Relaxed structures: Pmn21 Cu2MgSiS4(010) on P21/c TaON(111)

2 cells of Cu2MgSiS4(010) on 2 of TaON(111), with [100] along [10-1]; the film is strained by +3.3% and −2.7% in the plane and −0.5% along its normal. The learned potential PET-MAD placed the film on the substrate, for up to three pairs of terminations. DFT then relaxed up to 6 Å on each side of the interface, with the rest of the substrate held and the rest of the film rigid, and the same atoms of each slab alone.

The interface (24 Cu, 12 Mg, 56 N, 56 O, 48 S, 12 Si and 56 Ta atoms), relaxed in r2SCAN+rVV10:
264
Lattice="4.0817 6.5724 0 -10.044 6.5724 0 0 0 50.4" pbc="T T F"
O -1.153 1.252 6.669
O -4.134 7.824 6.669
N -7.026 8.486 6.87
N 0.037 8.486 6.87
O -9.031 6.114 6.996
O -1.968 6.114 6.996
N -5.738 5.186 7.091
N 1.325 5.186 7.091
Ta -3.998 6.147 7.619
Ta 3.065 6.147 7.619
Ta -7.304 6.607 7.584
Ta -0.241 6.607 7.584
Ta -2.244 2.42 7.846
Ta 1.749 3.251 7.82
Ta -5.225 8.993 7.846
Ta -1.232 9.823 7.82
O -0.311 3.184 8.234
N -3.519 4.091 8.162
O -3.292 9.756 8.234
N -6.5 10.664 8.162
N -5.484 7.248 8.708
N 1.579 7.248 8.708
O -8.288 7.982 8.893
O -1.226 7.982 8.893
O -7.597 5.623 9.329
O -0.534 5.623 9.329
N -3.35 6.269 9.551
N 3.713 6.269 9.551
O -5.471 3.898 9.772
O 1.592 3.898 9.772
N -2.194 2.898 9.942
N -5.176 9.471 9.942
Ta -0.428 3.874 10.31
Ta -3.572 4.359 10.291
Ta -3.41 10.447 10.31
Ta -6.553 10.932 10.291
Ta -8.65 6.983 10.597
Ta -1.587 6.983 10.597
Ta -4.776 7.443 10.6
Ta 2.287 7.443 10.6
N -0.013 1.858 10.944
N -2.994 8.431 10.944
O -6.759 7.419 11.126
O 0.303 7.419 11.126
N -1.863 5.051 11.352
N -4.844 11.623 11.352
O -4.64 5.738 11.609
O 2.423 5.738 11.609
O -4.044 3.359 12.04
O -7.025 9.931 12.04
N 0.247 4.057 12.279
N -2.734 10.629 12.279
O -1.926 1.705 12.545
O -4.907 8.277 12.545
N -8.681 7.259 12.7
N -1.618 7.259 12.7
Ta -0.031 2.146 13.046
Ta -3.013 8.719 13.046
Ta -6.886 8.227 13.094
Ta 0.177 8.227 13.094
Ta -5.075 4.742 13.339
Ta 1.988 4.742 13.339
Ta -1.202 5.234 13.291
Ta -4.183 11.806 13.291
N -6.47 6.202 13.684
N 0.593 6.202 13.684
O -3.181 5.183 13.84
O -6.162 11.756 13.84
N 1.71 2.832 14.105
N -1.272 9.404 14.105
O -1.063 3.529 14.345
O -4.044 10.102 14.345
O -0.46 1.133 14.781
O -3.441 7.705 14.781
N -6.213 8.403 15.02
N 0.85 8.403 15.02
O -8.386 6.051 15.286
O -1.323 6.051 15.286
N -5.097 5.033 15.441
N 1.966 5.033 15.441
Ta -3.302 6.001 15.835
Ta -6.491 6.493 15.787
Ta 0.572 6.493 15.787
Ta -6.283 12.574 15.835
Ta -7.662 9.58 16.032
Ta -0.599 9.58 16.032
Ta -1.491 2.516 16.08
Ta -4.472 9.089 16.08
N -2.885 3.976 16.425
N -5.866 10.548 16.425
O 0.403 2.958 16.581
O -2.578 9.53 16.581
N -4.75 7.178 16.847
N 2.313 7.178 16.847
O -7.523 7.876 17.086
O -0.46 7.876 17.086
O -6.919 5.479 17.522
O 0.143 5.479 17.522
N -2.629 6.177 17.761
N -5.61 12.75 17.761
O -4.802 3.826 18.027
O 2.261 3.826 18.027
N -1.513 2.807 18.183
N -4.494 9.38 18.183
Ta -2.907 4.267 18.528
Ta -5.888 10.839 18.528
Ta 0.282 3.775 18.576
Ta -2.699 10.348 18.576
Ta -1.096 0.782 18.773
Ta -7.951 6.863 18.821
Ta -0.888 6.863 18.821
Ta -4.077 7.354 18.773
N 0.699 1.75 19.166
N -2.282 8.322 19.166
O -6.056 7.304 19.322
O 1.007 7.304 19.322
N -1.166 4.952 19.588
N -4.147 11.525 19.588
O -3.939 5.65 19.827
O 3.124 5.65 19.827
O -3.328 3.263 20.253
O -6.312 9.84 20.253
N 0.948 3.954 20.507
N -2.033 10.537 20.506
O -1.217 1.581 20.752
O -4.199 8.163 20.75
N -7.975 7.149 20.929
N -0.908 7.142 20.92
Ta 0.665 2.026 21.276
Ta -6.173 8.127 21.292
Ta 0.891 8.12 21.292
Ta -2.308 8.599 21.268
Ta -4.418 4.64 21.545
Ta 2.661 4.649 21.548
Ta -7.561 5.128 21.549
Ta -0.5 5.114 21.531
N -5.787 6.117 21.928
N 1.264 6.097 21.918
O -2.508 5.11 22.063
O -5.478 11.68 22.074
N -7.602 9.308 22.288
N -0.532 9.292 22.282
O -0.401 3.4 22.547
O -3.353 9.979 22.555
O 0.274 1.028 22.989
O -2.658 7.614 22.965
N -2.477 1.71 23.212
N -5.457 8.327 23.2
O -7.666 5.839 23.63
O -0.601 5.839 23.629
N -4.474 4.898 23.657
N 2.62 4.95 23.659
Ta -2.669 5.771 24
Ta -5.749 6.522 24.026
Ta 1.271 6.487 24.01
Ta -5.63 12.375 24.041
Ta -4 2.864 24.195
Ta -6.976 9.457 24.193
Ta -3.639 8.946 24.331
Ta -0.657 2.396 24.362
O 1.117 2.929 24.714
N -2.271 3.839 24.724
N -5.225 10.45 24.722
O -1.882 9.477 24.812
N -3.89 7.025 24.938
N 3.192 7.061 25.109
O -6.935 7.785 25.151
O 0.17 7.779 25.195
Cu -5.594 10.7 26.627
Cu -2.706 3.921 26.664
S 1.054 5.568 26.69
S -5.74 5.801 26.796
S -0.732 2.758 27.004
Cu -0.55 7.163 27.036
S -3.977 9.005 26.963
Cu -7.536 7.223 27.083
Mg 2.924 6.979 27.295
S -2.331 5.982 27.579
Si -4.198 6.999 27.687
S -7.267 9.39 27.691
Si 0.902 3.8 27.827
S -0.038 9.17 27.924
Mg -2.156 10.283 27.933
S -5.035 12.456 27.924
S -4.614 7.328 29.776
S 0.422 4.164 29.86
Mg -1.611 5.531 29.882
S 2.299 7.529 29.873
Si 0.555 8.732 29.945
Mg -6.59 8.768 29.952
Si -4.551 12.041 29.996
S -2.801 10.838 30.182
Cu -0.092 2.14 30.858
Cu -5.042 5.391 30.903
Cu 1.984 5.513 30.873
Cu -3.081 8.66 30.861
S -3.243 4.022 30.971
S -8.325 7.339 30.98
S -1.024 7.681 30.958
S -6.096 10.961 30.988
S -0.585 2.714 33.053
S 1.273 5.67 33.062
S -5.607 6 33.053
S -3.749 8.956 33.062
Cu -2.604 3.786 33.15
Cu -7.626 7.072 33.15
Cu -0.499 7.101 33.15
Cu -5.52 10.387 33.15
S -2.283 5.914 33.939
S -7.305 9.2 33.939
Si 0.961 3.798 34.058
Si -4.061 7.084 34.058
Mg 2.953 7.126 34.157
Mg -2.069 10.413 34.157
S -0.038 9.052 34.272
S -5.06 12.338 34.272
S 0.431 4.125 36.105
S -4.591 7.411 36.105
Mg -1.601 5.483 36.224
Mg -6.623 8.769 36.224
Si 0.49 8.729 36.32
Si -4.532 12.015 36.32
S 2.267 7.558 36.442
S -2.755 10.844 36.442
Cu -0.03 2.177 37.227
Cu 1.949 5.425 37.228
Cu -5.052 5.463 37.227
Cu -3.073 8.711 37.228
S -3.284 4.029 37.317
S -8.306 7.315 37.317
S -1.055 7.644 37.327
S -6.077 10.93 37.327
S -0.603 2.717 39.386
S 1.254 5.684 39.396
S -5.625 6.003 39.386
S -3.768 8.97 39.396
Cu -2.614 3.784 39.515
Cu -7.636 7.07 39.515
Cu -0.493 7.139 39.521
Cu -5.515 10.425 39.521
S -2.293 5.926 40.259
S -7.315 9.212 40.259
Si 0.949 3.803 40.376
Si -4.073 7.089 40.376
Mg 2.935 7.134 40.512
Mg -2.087 10.421 40.512
S -0.04 9.066 40.638
S -5.062 12.352 40.638
S 0.398 4.146 42.424
S -4.624 7.432 42.424
Mg -1.673 5.516 42.594
Mg -6.695 8.803 42.594
Si 0.46 8.737 42.725
Si -4.562 12.023 42.725
S 2.268 7.57 42.839
S -2.754 10.856 42.839
Cu 0.174 2.013 43.028
Cu -4.848 5.3 43.028
Cu 2.181 5.353 43.024
Cu -2.841 8.639 43.024
S -3.235 3.988 43.761
S -8.257 7.274 43.761
S -1.024 7.612 43.753
S -6.046 10.898 43.753

The strained slab of Pmn21 Cu2MgSiS4(010) alone (24 Cu, 12 Mg, 48 S and 12 Si atoms), relaxed in r2SCAN+rVV10:
96
Lattice="4.0817 6.5724 0 -10.044 6.5724 0 0 0 30.24" pbc="T T F"
S 1.336 5.611 6.547
S -3.686 8.897 6.547
S -0.54 2.656 6.554
S -5.562 5.942 6.554
Cu -2.361 3.701 7.256
Cu -0.297 6.922 7.251
Cu -7.383 6.987 7.256
Cu -5.319 10.209 7.251
S -2.264 5.903 7.479
S -7.286 9.189 7.479
Si 0.939 3.788 7.583
Si -4.083 7.075 7.583
Mg 2.895 7.136 7.707
Mg -2.127 10.422 7.707
S -0.052 9.053 7.869
S -5.074 12.339 7.869
S 0.453 4.108 9.666
S -4.569 7.394 9.666
Mg -1.597 5.465 9.805
Mg -6.619 8.751 9.805
Si 0.49 8.71 9.929
Si -4.532 11.997 9.929
S 2.272 7.548 10.035
S -2.75 10.834 10.035
Cu -0.014 2.177 10.795
Cu 1.963 5.409 10.794
Cu -5.036 5.463 10.795
Cu -3.059 8.696 10.794
S -3.284 4.016 10.909
S -8.306 7.303 10.909
S -1.058 7.624 10.919
S -6.079 10.91 10.919
S -0.572 2.694 12.984
S 1.286 5.65 12.993
S -5.594 5.98 12.984
S -3.736 8.936 12.993
Cu -2.591 3.766 13.081
Cu -7.613 7.052 13.081
Cu -0.486 7.081 13.081
Cu -5.508 10.367 13.081
S -2.27 5.894 13.87
S -7.292 9.18 13.87
Si 0.974 3.778 13.989
Si -4.048 7.064 13.989
Mg 2.966 7.106 14.088
Mg -2.056 10.393 14.088
S -0.025 9.032 14.202
S -5.047 12.318 14.202
S 0.444 4.105 16.036
S -4.578 7.391 16.036
Mg -1.588 5.463 16.155
Mg -6.61 8.749 16.155
Si 0.502 8.709 16.251
Si -4.52 11.995 16.251
S 2.28 7.538 16.373
S -2.742 10.824 16.373
Cu -0.018 2.157 17.158
S -3.271 4.009 17.248
Cu -5.04 5.443 17.158
Cu 1.961 5.405 17.159
S -8.293 7.295 17.248
Cu -3.061 8.691 17.159
S -1.043 7.623 17.257
S -6.065 10.91 17.257
S -0.59 2.697 19.317
S 1.267 5.664 19.327
S -5.612 5.983 19.317
S -3.755 8.95 19.327
Cu -2.601 3.764 19.446
Cu -7.623 7.05 19.446
Cu -0.481 7.119 19.451
Cu -5.503 10.405 19.451
S -2.28 5.906 20.19
S -7.302 9.192 20.19
Si 0.962 3.783 20.307
Si -4.06 7.069 20.307
Mg 2.947 7.114 20.443
Mg -2.075 10.401 20.443
S -0.027 9.046 20.569
S -5.049 12.332 20.569
S 0.411 4.126 22.355
S -4.611 7.412 22.355
Mg -1.66 5.496 22.525
Mg -6.682 8.783 22.525
Si 0.473 8.717 22.656
Si -4.549 12.003 22.656
S 2.28 7.55 22.77
S -2.742 10.836 22.77
Cu 0.187 1.993 22.959
Cu -4.835 5.279 22.959
Cu 2.194 5.333 22.955
Cu -2.828 8.619 22.955
S -3.223 3.968 23.691
S -8.245 7.254 23.691
S -1.011 7.592 23.683
S -6.033 10.878 23.683
